Relaxed structures: amorphous SiO2/HfO2 with an oxide layer of 75% Dy and 25% Ho

Each slab has the added oxide between SiO2 below and HfO2 above. Learned potentials melted, quenched and relaxed it. DFT then relaxed only its middle, for up to 12 steps.

A slab (Dy6Hf24Ho2O108Si24), relaxed in r2SCAN:
164
Lattice="10.5 0 0 0 10.5 0 0 0 30" pbc="T T F"
O 2.996 5.014 5.416
O 5.366 3.873 5.817
O 5.246 6.572 5.757
Si 4.455 5.193 6.119
O 0.257 4.085 6.38
O 7.318 8.254 6.351
Si 1.819 4.564 6.484
O 7.016 1.911 6.556
O 10.146 8.079 6.705
Si 5.887 7.631 6.842
O 3.101 0.407 6.937
O 2.465 3.141 7.005
Si 5.922 2.995 7.077
O 1.563 6.036 7.147
O 4.772 8.794 7.094
Si 8.675 8.676 7.189
O 8.685 10.321 7.238
O 2.119 8.527 7.523
Si 8.118 1.306 7.59
Si 0.922 7.451 7.586
Si 3.167 1.871 7.685
O 9.255 2.443 7.701
Si 3.418 9.474 7.67
O 4.739 2.2 7.833
Si 10.026 3.853 7.834
O 4.248 5.209 7.777
O 6.521 4.073 8.168
O 9.201 5.213 8.234
O 6.17 6.789 8.215
O 8.483 7.932 8.615
Si 5.619 5.339 8.687
O 7.323 1.287 9.004
O 0.644 3.569 8.988
O 2.486 1.594 9.141
Si 9.276 6.598 9.133
O 0.328 7.123 9.08
O 3.622 9.763 9.273
O 1.068 10.047 10.014
Si 2.592 0.107 10.128
Si 1.456 2.822 10.163
O 5.557 5.228 10.258
O 8.988 0.284 10.545
Si 7.708 1.321 10.562
O 8.74 6.169 10.564
Si 10.491 0.262 11.017
O 0.559 1.81 11.031
O 8.029 2.774 11.102
O 2.401 3.687 11.123
Dy 7.344 4.791 11.309
O 6.516 0.581 11.392
O 3.054 0.468 11.566
O 0.025 9.967 12.42
O 6.775 8.681 12.469
O 2.143 5.864 12.635
Si 2.563 4.274 12.715
Si 6.64 10.277 12.775
O 6.954 5.993 13.123
Si 7.377 7.518 13.443
O 9.023 7.756 13.386
O 8.008 0.305 13.522
O 1.252 3.569 13.467
Si 10.256 8.793 13.516
Ho 3.232 10.075 13.505
O 3.912 4.157 13.555
O 3.755 7.901 13.594
O 1.218 8.132 13.588
Si 2.403 7.004 13.744
O 5.391 0.061 13.781
O 2.015 1.154 14.369
Si 1.002 2.387 14.533
O 9.974 1.801 14.557
O 6.67 2.892 14.69
Si 9.031 0.507 14.771
Dy 5.968 4.783 14.861
O 6.737 7.819 14.925
O 9.95 9.623 14.901
O 2.474 6.519 15.28
Dy 6.076 1.208 15.681
O 3.308 9.801 15.699
Dy 4.456 7.969 15.782
O 7.874 5.316 15.896
O 1.445 2.947 16.03
O 8.122 0.324 16.091
Dy 2.711 1.089 16.597
Dy 2.207 4.881 16.634
O 4.835 5.944 16.636
Ho 7.725 8.645 16.629
O 4.511 2.413 16.74
O 10.438 5.743 16.741
Si 9.036 4.825 16.836
O 5.77 9.559 16.778
O 9.375 3.249 17.087
O 1.164 0.832 18.268
O 6.343 1.052 18.443
O 8.687 5.23 18.433
O 6.52 7.778 18.385
O 3.938 7.982 18.408
O 9.121 8.147 18.384
O 6.201 4.357 18.526
O 3.57 4.46 18.463
O 1.157 8.007 18.509
O 3.809 0.739 18.566
Hf 10.387 2.518 18.646
O 0.939 4.431 18.608
O 9.183 0.8 18.654
Hf 5.087 2.681 18.728
Hf 5.165 6.134 18.659
Hf 5.248 9.671 18.744
Hf 10.469 6.332 18.821
Hf 10.477 9.68 18.98
Hf 7.717 1.003 20.021
Hf 7.646 4.46 20.047
Hf 2.635 7.928 20.019
Hf 7.805 7.868 20.049
Hf 2.544 0.902 20.11
Hf 2.412 4.401 20.1
O 6.725 9.671 20.144
O 1.38 2.566 20.184
O 6.618 2.691 20.322
O 9.168 2.843 20.278
O 1.44 6.223 20.273
O 6.627 6.187 20.308
O 3.907 2.676 20.446
O 3.948 6.203 20.421
O 1.432 9.711 20.365
O 9.253 6.335 20.517
O 3.981 9.628 20.513
O 9.235 9.594 20.553
O 2.812 0.959 22.166
O 8.063 0.959 22.155
O 2.813 4.437 22.165
O 8.063 4.436 22.157
O 2.825 7.947 22.161
O 8.076 7.947 22.152
O 5.352 7.947 22.349
O 0.093 0.95 22.362
O 5.341 0.949 22.361
O 0.093 4.443 22.362
O 5.342 4.443 22.361
O 0.103 7.946 22.352
Hf 9.476 2.695 22.645
Hf 4.237 6.195 22.643
Hf 9.489 6.194 22.639
Hf 4.236 9.697 22.645
Hf 9.489 9.696 22.637
Hf 4.224 2.696 22.652
Hf 6.819 0.948 23.744
Hf 6.82 4.442 23.745
Hf 1.574 7.945 23.746
Hf 6.826 7.945 23.737
Hf 1.566 0.947 23.753
Hf 1.568 4.442 23.752
O 2.862 2.698 24.134
O 8.113 2.697 24.125
O 2.871 6.195 24.116
O 8.121 6.194 24.107
O 2.87 9.698 24.117
O 8.121 9.699 24.106
O 0.419 2.695 24.175
O 5.671 2.697 24.174
O 0.429 6.199 24.169
O 5.681 6.2 24.165
O 0.429 9.692 24.168
O 5.682 9.694 24.167

A slab (Dy6Hf24Ho2O108Si24), relaxed in r2SCAN:
164
Lattice="10.5 0 0 0 10.5 0 0 0 29" pbc="T T F"
O 10.183 8.895 5.01
O 0.717 1.18 5.233
O 9.416 6.224 5.281
O 10.373 3.712 5.359
O 7.665 4.291 5.63
O 4.187 0.811 5.728
Si 0.645 10.102 5.705
O 5.076 3.48 5.773
Si 9.2 7.764 5.776
O 7.568 8.087 5.83
O 2.51 2.918 5.91
Si 9.216 4.729 5.935
O 2.205 9.547 5.861
Si 0.905 2.618 6.036
O 4.89 8.663 6.183
Si 3.995 2.358 6.302
O 5.842 6.102 6.34
Si 6.223 4.49 6.378
Si 3.746 9.859 6.401
Si 6.169 7.696 6.638
O 10.27 10.38 7.038
O 9.73 7.758 7.311
O 9.373 4.705 7.565
O 0.59 2.769 7.656
O 4.166 2.169 7.922
O 6.368 3.982 7.906
O 3.679 10.112 8.021
Si 9.988 9.17 8.052
O 6.127 0.39 8.203
O 6.428 7.874 8.262
Si 10.389 3.931 8.577
Si 4.596 0.791 8.684
O 0.977 9.071 8.672
O 8.571 9.499 8.729
O 1.014 4.871 9.228
Si 7.276 10.287 9.309
Si 6.391 4.613 9.458
O 9.607 3.102 9.731
Si 6.268 7.638 9.796
O 6.972 6.131 9.905
O 4.848 4.746 10.006
O 7.824 1.068 10.113
O 4.702 7.439 10.203
O 4.529 0.852 10.266
Si 0.946 8.689 10.289
O 7.157 3.573 10.402
O 6.721 9.103 10.372
O 0.686 7.105 10.504
Si 8.374 2.512 10.621
Si 1.192 5.582 10.67
Si 4.336 6.044 10.896
O 2.294 9.155 11.013
O 2.779 5.634 11.076
O 10.166 9.368 11.077
Si 4.137 1.236 11.791
O 2.82 2.198 11.799
O 0.408 4.827 11.833
O 8.814 2.352 12.156
O 4.971 5.935 12.365
O 5.364 2.01 12.535
Si 2.433 9.588 12.596
Dy 3.93 3.899 12.692
Si 10.114 9.671 12.699
O 3.804 10.425 12.666
O 1.04 0.049 12.873
Ho 0.674 2.656 12.909
O 8.753 10.327 13.279
Dy 10.033 6.04 13.557
O 10.244 8.334 13.604
O 2.478 8.386 13.596
Dy 7.324 1.54 13.803
O 2.193 3.917 13.851
O 8.043 6.758 14.064
O 9.625 3.999 14.167
O 5.173 4.193 14.38
Dy 5.995 6.243 14.37
O 0.392 1.993 14.945
Dy 8.422 8.733 15.027
O 0.894 6.253 15.202
O 7.212 0.002 15.458
Si 9.769 3.025 15.466
O 6.148 8.075 15.548
Ho 1.718 8.151 15.564
O 3.892 6.78 15.698
O 5.808 2.148 15.754
O 8.338 2.348 15.793
Si 5.38 3.691 15.896
Dy 1.932 4.518 15.856
Si 4.706 8.059 16.283
O 3.672 9.338 16.263
O 6.573 4.731 16.358
O 10.195 9.037 16.414
O 3.996 3.909 16.731
O 10.376 3.935 16.677
Hf 7.04 1.107 17.02
O 4.934 8.045 17.914
O 1.861 8.441 18.026
O 5.361 0.34 18.131
O 8.872 0.531 18.087
O 1.856 0.465 18.181
O 1.861 5.726 18.187
O 8.864 5.867 18.21
Hf 0.161 9.77 18.195
O 1.833 3.279 18.282
Hf 7.187 4.655 18.321
O 6.274 2.787 18.441
Hf 3.57 9.652 18.372
O 5.317 5.495 18.565
Hf 0.036 4.365 18.689
Hf 3.522 4.491 18.676
O 8.702 3.35 18.793
O 10.352 8.257 19.518
Hf 1.91 1.818 19.724
Hf 1.8 7.141 19.674
Hf 5.338 7.139 19.745
O 7.09 8.119 19.66
Hf 5.348 1.565 19.758
Hf 9.007 1.64 19.818
Hf 8.73 7.068 19.827
O 3.767 2.929 19.877
O 3.564 8.285 19.95
O 0.202 2.914 20.105
O 0.141 0.41 20.165
O 3.605 0.425 20.164
O 0.143 5.763 20.239
O 7.166 0.82 20.301
O 7.181 5.579 20.253
O 3.454 5.778 20.267
O 1.865 1.648 21.9
O 5.364 1.645 21.901
O 8.871 1.65 21.902
O 1.863 6.897 21.898
O 5.368 6.894 21.896
O 8.875 6.9 21.899
O 1.861 4.37 22.097
O 5.364 4.367 22.093
O 8.865 4.37 22.093
O 1.866 9.62 22.1
O 5.365 9.618 22.094
O 8.867 9.62 22.099
Hf 0.116 0.235 22.386
Hf 3.614 0.234 22.385
Hf 7.114 0.232 22.386
Hf 0.114 5.487 22.383
Hf 3.612 5.482 22.379
Hf 7.113 5.482 22.381
Hf 1.861 2.897 23.485
Hf 5.362 2.896 23.485
Hf 8.864 2.899 23.486
Hf 1.865 8.146 23.485
Hf 5.365 8.144 23.483
Hf 8.868 8.148 23.487
O 0.115 1.606 23.858
O 3.613 1.601 23.858
O 7.11 1.601 23.857
O 0.111 4.048 23.912
O 3.613 4.042 23.907
O 7.113 4.043 23.908
O 3.616 6.849 23.852
O 0.115 6.854 23.859
O 7.115 6.851 23.852
O 0.117 9.296 23.915
O 3.617 9.291 23.91
O 7.113 9.292 23.911

A slab (Dy6Hf24Ho2O108Si24), relaxed in r2SCAN:
164
Lattice="10.5 0 0 0 10.5 0 0 0 29" pbc="T T F"
O 1.71 0.561 5.13
O 2.025 3.406 5.257
O 2.77 6.049 5.52
O 9.518 6.581 5.51
O 8.828 3.955 5.569
O 4.935 7.755 5.633
O 2.35 8.626 5.638
O 10.242 9.147 5.604
Si 1.447 2 5.851
O 10.325 1.927 5.974
Si 1.227 9.735 5.973
O 7.623 1.511 6.078
Si 3.375 7.465 6.088
Si 2.111 4.739 6.234
O 7.717 8.217 6.184
Si 8.882 2.516 6.346
Si 9.323 7.994 6.292
Si 9.522 5.212 6.352
Si 6.15 8.318 6.604
O 0.576 4.932 6.732
O 5.924 9.937 6.697
Si 6.875 0.625 7.245
O 2.175 1.933 7.308
O 3.033 4.495 7.529
O 1.116 10.161 7.563
O 8.635 5.38 7.72
O 3.365 7.484 7.713
O 9.944 7.774 7.798
O 8.842 2.826 7.943
O 5.944 7.46 7.984
O 8.086 10.448 8.09
O 5.98 1.523 8.237
Si 1.67 0.915 8.46
Si 8.258 4.146 8.695
Si 4.543 7.228 8.803
O 6.67 3.954 8.918
Si 3.386 4.433 9.079
O 4.225 3.098 9.204
O 2.855 0.242 9.373
Si 5.76 2.669 9.37
Si 10.099 8.098 9.356
O 0.81 1.794 9.503
O 4.234 5.774 9.463
Si 8.238 10.426 9.744
O 9.604 9.547 9.828
O 2.092 4.141 10.042
O 1.095 7.908 10.027
O 4.532 8.295 10.012
O 9.044 4.257 10.101
O 9.126 7.077 10.183
O 6.851 9.62 10.29
Si 1.489 2.753 10.643
O 8.413 1.177 10.678
O 5.896 2.256 10.88
Si 2.956 0.322 10.981
Si 5.463 9.196 10.955
O 2.61 1.845 11.426
O 4.446 10.377 11.516
Si 9.616 4.11 11.595
Si 1.356 8.266 11.612
O 0.357 3.097 11.716
O 1.945 9.781 11.729
Si 9.425 6.929 11.754
O 10.189 5.561 12.078
O 10.351 8.156 12.306
Dy 7.229 1.842 12.431
O 2.265 7.232 12.422
O 5.733 8.387 12.359
O 7.965 6.79 12.499
O 8.475 3.731 12.645
Si 7.092 8.027 13.164
O 8.047 9.295 13.163
O 6.135 3.46 13.799
O 6.056 0.825 14
O 3.559 5.583 13.999
Si 2.62 6.867 14.008
Dy 7.451 4.988 14.124
Ho 4.302 10.171 14.137
Dy 3.859 3.489 14.383
O 3.172 1.351 14.473
O 6.669 7.28 14.549
O 8.656 1.391 14.602
O 3.217 8.27 14.628
Hf 9.201 10.074 14.602
O 1.358 6.711 15.071
O 0.6 9.957 15.16
Dy 6.795 2.104 15.627
O 2.1 3.487 15.719
O 8.073 4.139 16.03
O 8.204 9.185 16.035
O 5.319 9.771 16.111
Dy 1.794 1.36 16.189
O 5.157 3.821 16.166
Hf 1.659 8.488 16.237
Hf 6.333 8.123 16.434
O 2.852 9.969 16.834
Dy 1.763 5.034 17.096
O 4.816 6.968 17.154
O 10.415 1.048 17.585
O 6.973 1.149 17.63
Hf 5.322 5.066 17.631
O 7.257 6.456 17.57
O 2.32 7.14 17.593
O 3.633 1.714 17.682
O 10.276 5.763 17.711
O 0.149 8.614 17.709
Hf 8.535 4.829 17.862
Hf 4.619 10.421 17.946
Ho 8.847 10.029 17.997
O 6.555 9.013 18.295
O 1.41 3.366 18.639
O 3.643 4.605 18.556
O 6.634 3.987 18.676
O 8.981 3.264 18.971
Hf 3.535 7.195 19.207
Hf 10.461 7.241 19.158
O 3.919 9.073 19.157
Hf 0.059 2.023 19.274
Hf 7.113 2.15 19.331
Hf 3.204 2.622 19.344
Hf 7.173 7.471 19.439
O 8.872 8.537 19.54
O 5.211 1.272 19.723
O 8.727 0.905 19.827
O 8.709 6.056 19.762
O 5.367 6.382 19.772
O 1.849 1.159 19.868
O 1.718 6.438 19.893
O 0.002 2.216 21.469
O 3.508 2.212 21.475
O 7.009 2.219 21.48
O 0.007 7.462 21.465
O 3.517 7.46 21.471
O 7.024 7.467 21.474
O 0.012 4.934 21.667
O 3.514 4.933 21.671
O 7.013 4.94 21.677
O 0.01 10.188 21.659
O 3.516 10.185 21.663
O 7.014 10.189 21.67
Hf 1.761 0.8 21.948
Hf 5.264 0.803 21.961
Hf 8.761 0.807 21.954
Hf 1.763 6.046 21.952
Hf 5.264 6.051 21.96
Hf 8.766 6.055 21.956
Hf 0.014 8.716 23.049
Hf 0.009 3.463 23.059
Hf 3.509 3.462 23.063
Hf 7.011 3.469 23.067
Hf 3.515 8.714 23.053
Hf 7.019 8.717 23.059
O 1.754 2.166 23.424
O 5.256 2.169 23.437
O 8.762 2.174 23.433
O 1.763 7.419 23.419
O 5.269 7.42 23.429
O 8.773 7.423 23.431
O 1.761 4.61 23.486
O 5.258 4.612 23.491
O 8.763 4.617 23.488
O 1.764 9.861 23.474
O 5.264 9.861 23.483
O 8.767 9.867 23.481

A slab (Dy6Hf24Ho2O108Si24), relaxed in r2SCAN:
164
Lattice="10.5 0 0 0 10.5 0 0 0 30" pbc="T T F"
O 8.546 9.016 5.499
O 9.991 1.163 5.696
O 8.214 6.169 5.729
O 1.482 3.083 6.124
O 9.409 3.753 6.141
O 6.736 4.058 6.325
Si 7.879 7.685 6.262
Si 9.007 10.452 6.25
O 2.165 5.665 6.408
O 6.249 7.796 6.418
O 7.59 0.715 6.467
Si 10.462 2.546 6.485
Si 8.198 4.75 6.571
O 4.088 3.887 6.745
O 3.49 7.952 6.711
Si 2.477 4.132 6.892
O 5.176 10.099 6.934
Si 4.969 8.501 7.156
Si 2.273 7.023 7.306
Si 5.566 3.624 7.373
O 0.841 7.789 7.355
Si 6.334 0.602 7.486
O 9.816 9.944 7.576
O 5.664 2.043 7.686
O 8.616 7.689 7.7
O 10.492 2.224 8.068
Si 10.016 8.405 8.076
O 8.33 4.993 8.188
O 2.137 4.033 8.477
O 4.992 8.235 8.744
O 5.89 4.426 8.772
O 2.608 6.528 8.831
O 6.987 0.029 8.851
Si 0.036 1.576 9.537
Si 7.31 4.896 9.452
Si 2.272 5.173 9.625
O 10.431 8.041 9.565
O 0.961 0.256 9.658
O 4.258 0.435 9.655
Si 4.301 9.328 9.873
O 9.026 1.29 10.054
Si 7.845 0.182 10.228
O 2.741 8.928 10.249
O 7.288 6.294 10.251
O 0.857 5.192 10.495
O 0.824 2.6 10.553
O 7.748 3.76 10.55
O 3.408 4.667 10.614
O 8.557 9.302 10.648
Si 1.684 9.975 10.911
Dy 3.618 2.101 10.96
Si 9.847 8.406 11
O 5.091 9.129 11.283
O 6.88 0.52 11.476
Si 0.643 3.923 11.495
Si 7.861 6.577 11.749
O 9.415 7.051 11.752
O 0.541 9.166 11.774
O 2.295 0.554 11.939
Si 8.05 3.755 12.172
O 4.764 3.319 12.259
O 9.725 3.73 12.302
Si 5.675 10.271 12.279
O 7.079 7.772 12.408
O 1.725 3.92 12.695
Ho 3.755 5.095 12.749
O 7.695 5.266 12.66
O 4.696 0.945 12.805
O 7.382 2.708 13.141
O 4.748 6.966 13.465
Si 6.061 7.872 13.648
O 5.907 9.499 13.696
Hf 5.509 2.644 14.088
Dy 2.743 0.537 14.294
O 5.096 4.535 14.374
Dy 0.322 3.349 14.552
O 3.716 2.243 15.041
O 6.743 7.38 15.024
O 0.9 1.369 15.106
O 9.125 3.636 15.702
O 1.561 4.573 15.772
Hf 5.168 6.038 15.752
O 3.453 7.135 15.881
O 6.362 2.024 16.04
O 2.662 9.922 16.092
O 10.477 8.476 16.251
O 6.947 4.975 16.436
Dy 8.322 8.123 16.502
O 8.277 10.41 16.479
Si 8.541 4.714 16.711
Dy 1.243 6.683 16.68
Dy 0.447 0.017 16.835
O 9.422 6.067 16.764
O 5.647 10.064 16.818
Si 6.865 0.638 16.872
O 4.54 4.507 16.912
Ho 2.813 3.182 16.952
Hf 4.01 8.793 17.114
O 5.518 7.253 17.403
Hf 6.091 3.465 17.781
O 2.332 8.005 18.049
O 1.824 1.499 18.061
O 8.279 3.988 18.204
O 7.085 1.417 18.351
O 2.086 4.707 18.642
O 7.818 7.998 18.584
O 4.4 2.957 18.811
O 10.06 0.502 19.039
O 4.456 8.88 19.191
O 6.043 4.923 19.289
Hf 5.811 7.389 19.319
O 0.354 8.277 19.69
Hf 1.235 1.324 19.888
Hf 3.787 4.507 19.937
O 9.65 5.832 19.861
O 4.138 6.477 19.946
Hf 8.421 1.198 19.963
Hf 2.466 8.133 19.994
Hf 7.942 4.715 20.087
O 10.171 2.847 20.171
Hf 0.714 4.631 20.165
Hf 9.038 8.02 20.161
O 2.223 3.108 20.641
O 7.902 9.88 20.588
O 2.059 10.082 20.584
O 7.42 2.873 20.658
O 1.83 6.261 20.724
O 7.33 6.615 20.692
O 3.502 1.172 22.267
O 8.754 1.174 22.276
O 3.501 4.676 22.269
O 8.751 4.677 22.276
O 3.503 8.174 22.268
O 8.753 8.173 22.275
O 0.974 1.179 22.467
O 6.226 1.181 22.467
O 0.973 4.678 22.464
O 6.225 4.68 22.467
O 0.975 8.178 22.466
O 6.227 8.18 22.469
Hf 2.088 2.929 22.752
Hf 7.34 2.93 22.759
Hf 2.089 6.428 22.752
Hf 7.341 6.429 22.761
Hf 2.09 9.928 22.753
Hf 7.342 9.929 22.76
Hf 4.753 1.177 23.853
Hf 10.006 1.178 23.859
Hf 4.753 4.678 23.853
Hf 10.006 4.678 23.858
Hf 4.753 8.178 23.854
Hf 10.006 8.178 23.858
O 3.459 2.927 24.223
O 8.71 2.93 24.232
O 3.461 6.43 24.224
O 8.711 6.43 24.234
O 3.46 9.926 24.225
O 8.712 9.926 24.233
O 0.652 2.929 24.28
O 5.9 2.929 24.28
O 0.653 6.427 24.279
O 5.9 6.428 24.281
O 0.652 9.929 24.279
O 5.9 9.931 24.28

A slab (Dy6Hf24Ho2O108Si24), relaxed in r2SCAN:
164
Lattice="10.5 0 0 0 10.5 0 0 0 29" pbc="T T F"
O 1.194 2.421 5.035
O 9.444 0.815 5.394
O 1.853 4.984 5.417
O 3.773 2.955 5.46
O 1.628 7.661 5.512
O 3.962 6.274 5.739
O 5.391 8.342 5.669
O 7.312 9.922 5.693
O 5.031 0.62 5.809
Si 2.246 3.444 5.752
O 1.341 10.381 5.813
Si 0.433 1.247 5.856
O 9.752 8.802 5.983
Si 2.404 6.354 6.107
O 6.418 5.698 6.24
Si 8.786 10.09 6.246
Si 0.856 8.887 6.251
Si 5.823 9.786 6.282
Si 4.861 2.137 6.367
O 6.269 3.005 6.379
Si 5.295 6.881 6.382
Si 6.443 4.4 7.232
O 0.125 1.775 7.36
O 2.088 3.343 7.351
O 2.34 6.485 7.737
O 1.108 8.76 7.848
O 4.353 1.982 7.918
O 5.719 9.681 7.911
O 8.699 10.322 7.861
O 5.27 7.155 7.984
O 5.158 4.375 8.227
Si 0.986 2.712 8.34
O 7.704 4.504 8.263
Si 1.553 7.498 8.75
Si 5.941 8.342 8.84
O 8.558 2.087 9.031
O 0.121 3.906 8.987
Si 4.89 3.017 9.069
Si 8.437 0.509 9.255
O 1.64 1.753 9.447
Si 7.777 3.424 9.48
O 0.28 6.903 9.498
O 7.344 7.792 9.46
O 6.289 2.894 9.891
O 2.581 8.073 9.883
O 6.983 0.129 9.959
O 3.506 0.093 10.072
O 5.078 8.555 10.201
O 3.825 2.862 10.303
Si 2.838 1.489 10.461
Si 10.204 3.903 10.618
O 9.245 10.378 10.559
O 8.581 4.132 10.658
Si 3.615 9.072 10.651
Si 7.481 7.357 11.042
Si 0.007 6.693 11.094
O 8.921 6.763 11.305
Si 7.784 10.19 11.328
O 0.017 2.586 11.421
O 0.451 5.14 11.353
O 6.378 6.295 11.558
O 7.42 8.746 11.934
O 2.634 1.571 12.05
O 0.791 7.658 12.055
O 3.461 9.098 12.273
O 3.907 5.801 12.417
O 7.571 0.768 12.463
Ho 4.039 3.45 12.76
Si 5.465 6.078 12.899
Dy 2.458 7.252 13.206
Dy 0.745 1.977 13.283
O 5.214 1.67 13.372
Si 6.797 1.498 13.678
O 5.683 4.665 13.726
Ho 3.373 0.308 14.008
O 7.696 2.784 14.043
O 5.763 7.22 13.979
O 1.141 10.418 13.998
O 2.677 2.782 14.239
O 1.316 5.815 14.444
O 7.097 0.599 15.009
O 10.422 2.122 15.3
Dy 6.708 8.88 15.3
O 4.63 9.52 15.303
O 2.757 7.87 15.657
Hf 8.488 2.2 15.783
Dy 6.412 5.561 15.752
O 7.911 7.162 15.826
Hf 0.555 10.294 15.948
O 10.44 8.279 16.002
O 2.505 0.601 16.065
Hf 1.243 6.643 16.127
O 8.255 4.155 16.303
Dy 2.318 3.083 16.407
Si 4.106 8.427 16.411
O 9.168 0.31 16.607
O 5.249 7.312 16.604
O 2.187 5.171 17.212
Hf 8.975 7.376 17.488
O 3.843 2.263 17.742
O 5.809 4.585 17.7
O 6.696 9.467 17.679
O 1.185 1.944 17.839
O 7.425 2.082 17.778
O 1.228 9.674 17.81
O 0.096 6.338 17.89
O 3.906 9.152 17.869
Hf 2.812 0.535 18.186
Hf 7.9 4.127 18.275
Hf 8.16 0.222 18.377
O 7.747 6.129 18.428
O 9.123 8.846 18.799
O 9.569 3.677 19.106
Hf 1.826 5.774 19.176
O 3.764 6.088 19.243
Dy 5.431 2.281 19.255
Hf 5.676 5.852 19.395
Hf 5.489 9.391 19.373
O 4.259 0.461 19.604
O 9.655 0.692 19.602
Hf 0.371 2.353 19.591
Hf 0.398 9.385 19.601
O 6.787 0.433 19.912
O 1.658 0.526 20.013
O 1.683 3.975 20.002
O 6.651 4.077 20.012
O 1.447 7.649 19.975
O 6.312 7.656 19.974
O 0.289 2.32 21.665
O 5.539 2.318 21.667
O 0.288 5.821 21.664
O 5.538 5.821 21.665
O 0.288 9.322 21.663
O 5.538 9.319 21.664
O 2.817 2.312 21.861
O 8.067 2.314 21.862
O 2.817 5.811 21.861
O 8.067 5.812 21.863
O 2.817 9.312 21.861
O 8.066 9.312 21.86
Hf 1.703 0.562 22.15
Hf 6.953 0.562 22.149
Hf 1.704 4.062 22.149
Hf 1.704 7.563 22.147
Hf 6.954 7.562 22.149
Hf 6.954 4.064 22.15
Hf 9.54 5.812 23.249
Hf 4.29 9.311 23.249
Hf 9.54 9.312 23.25
Hf 4.289 2.312 23.251
Hf 9.54 2.313 23.251
Hf 4.289 5.812 23.25
O 0.335 0.567 23.623
O 5.585 0.564 23.621
O 0.335 4.068 23.619
O 5.584 4.066 23.622
O 0.335 7.567 23.62
O 5.585 7.567 23.622
O 3.144 0.561 23.675
O 8.395 0.562 23.674
O 3.144 4.061 23.675
O 8.394 4.062 23.678
O 3.144 7.561 23.673
O 8.395 7.562 23.675

A slab (Dy6Hf24Ho2O108Si24), relaxed in r2SCAN:
164
Lattice="10.5 0 0 0 10.5 0 0 0 29" pbc="T T F"
O 4.05 3.231 5.142
O 6.595 4.036 5.214
O 1.349 4.02 5.394
O 7.47 6.649 5.405
O 6.12 1.372 5.551
O 3.249 5.728 5.624
O 5.039 7.69 5.56
Si 5.555 2.891 5.726
O 9.084 4.483 5.813
O 6.96 9.418 5.761
Si 2.902 4.169 5.874
Si 7.578 5.099 5.979
Si 6.583 7.89 6.041
O 8.576 0.774 6.233
Si 0.034 3.964 6.378
Si 3.808 7.034 6.388
Si 7.029 0.372 6.487
O 2.605 8.134 6.498
O 0.534 10.145 6.73
O 0.008 2.388 6.766
Si 9.966 0.881 7.043
O 5.448 2.96 7.333
Si 1.488 8.949 7.384
O 2.979 3.756 7.465
O 6.995 5.216 7.514
O 0.316 5.029 7.57
O 6.71 7.757 7.665
O 4.504 6.445 7.763
O 0.514 7.755 7.94
O 6.599 0.377 8.112
Si 6.077 6.374 8.232
Si 4.164 3.02 8.29
O 2.411 9.719 8.47
O 9.461 0.794 8.572
Si 0.559 6.25 8.581
O 3.743 1.508 8.698
Si 2.544 0.615 9.293
O 2.059 6.184 9.296
O 1.259 1.57 9.377
Si 6.433 0.376 9.713
O 4.47 3.754 9.681
Si 10.184 1.646 9.757
O 9.737 3.201 9.804
O 6.122 6.184 9.809
O 10.119 5.838 9.87
O 5.209 9.897 10.106
O 6.213 1.895 10.264
O 3.352 8.123 10.433
O 7.737 10.283 10.448
Si 10.326 4.419 10.741
Si 2.677 6.685 10.73
O 2.834 0.174 10.832
Si 5.203 2.985 10.93
Si 3.953 9.483 11.021
O 9.948 0.941 11.191
Si 5.609 5.781 11.285
O 1.217 3.952 11.393
O 3.962 5.857 11.414
O 6.048 4.228 11.647
Si 8.601 0.168 11.767
O 1.544 6.744 11.874
O 9.33 4.726 12.008
O 4.284 2.375 12.059
O 6.41 6.813 12.229
O 4.266 9.322 12.562
O 9.028 9.342 12.579
Dy 2.144 2.363 12.714
O 7.783 1.084 12.802
Dy 9.964 7.37 12.774
Si 9.599 4.261 13.575
Dy 2.145 5.67 13.846
Si 6.593 7.101 13.833
Ho 6.581 2.621 13.921
O 10.418 2.917 13.931
Si 4.899 9.66 14.004
O 2.257 0.698 14.101
O 0.853 8.197 14.069
O 6.249 8.709 14.069
O 10.431 5.542 14.188
O 8.182 7.078 14.249
O 5.385 0.65 14.272
O 2.933 3.668 14.277
O 8.13 4.279 14.251
O 5.693 6.094 14.637
Ho 8.046 10.214 14.685
O 3.822 9.204 15.114
Hf 1.314 9.73 15.139
O 10.074 0.157 15.381
O 7.983 1.819 15.39
O 3.08 6.392 15.528
Dy 3.564 1.714 15.644
O 5.45 2.792 15.73
Hf 9.945 2.218 15.999
Hf 8.397 5.649 15.966
Dy 4.594 4.828 16.194
O 1.39 1.972 16.477
O 7.17 10.052 16.581
O 6.838 4.875 16.743
Hf 3.55 7.974 16.685
O 1.817 8.81 16.82
O 9.498 4.163 16.889
O 7.971 7.11 17.297
Dy 6.806 1.764 17.379
O 3.671 0.806 17.627
O 3.499 3.529 17.754
O 4.511 6.334 17.752
O 9.192 1.721 17.854
O 4.814 8.861 18.009
Hf 7.075 8.941 18.221
Hf 2.063 2.098 18.403
O 6.234 3.448 18.716
Hf 6.938 5.642 18.699
O 6.248 0.264 19.018
O 1.08 0.487 19.095
O 0.841 3.426 19.191
Hf 9.46 3.533 19.215
Hf 4.327 0.009 19.376
O 6.417 7.508 19.43
O 8.653 9.279 19.411
Hf 9.733 0.369 19.614
Hf 4.445 3.844 19.624
Hf 4.419 7.084 19.69
O 8.527 5.2 19.758
O 3.479 1.925 20.007
O 3.198 5.445 20.061
O 3.395 8.85 20.099
O 8.626 1.96 20.158
O 5.64 5.393 20.151
O 4.493 0.158 21.738
O 9.741 0.159 21.731
O 4.49 3.655 21.738
O 9.739 3.656 21.733
O 4.488 7.153 21.732
O 9.737 7.154 21.727
O 1.963 0.158 21.932
O 7.21 0.154 21.928
O 1.96 3.656 21.932
O 7.209 3.653 21.931
O 1.956 7.156 21.921
O 7.207 7.155 21.921
Hf 3.076 1.907 22.222
Hf 8.325 1.905 22.215
Hf 3.074 5.407 22.216
Hf 8.323 5.405 22.21
Hf 3.074 8.905 22.213
Hf 8.323 8.904 22.208
Hf 0.487 0.154 23.319
Hf 5.738 0.152 23.323
Hf 0.485 3.655 23.321
Hf 5.737 3.654 23.323
Hf 0.485 7.155 23.313
Hf 5.737 7.153 23.316
O 1.63 1.906 23.746
O 4.439 1.908 23.702
O 6.882 1.902 23.742
O 9.688 1.907 23.693
O 1.629 5.408 23.74
O 4.438 5.408 23.693
O 6.882 5.406 23.738
O 9.686 5.41 23.689
O 1.631 8.902 23.738
O 4.44 8.903 23.688
O 6.883 8.901 23.738
O 9.689 8.906 23.683
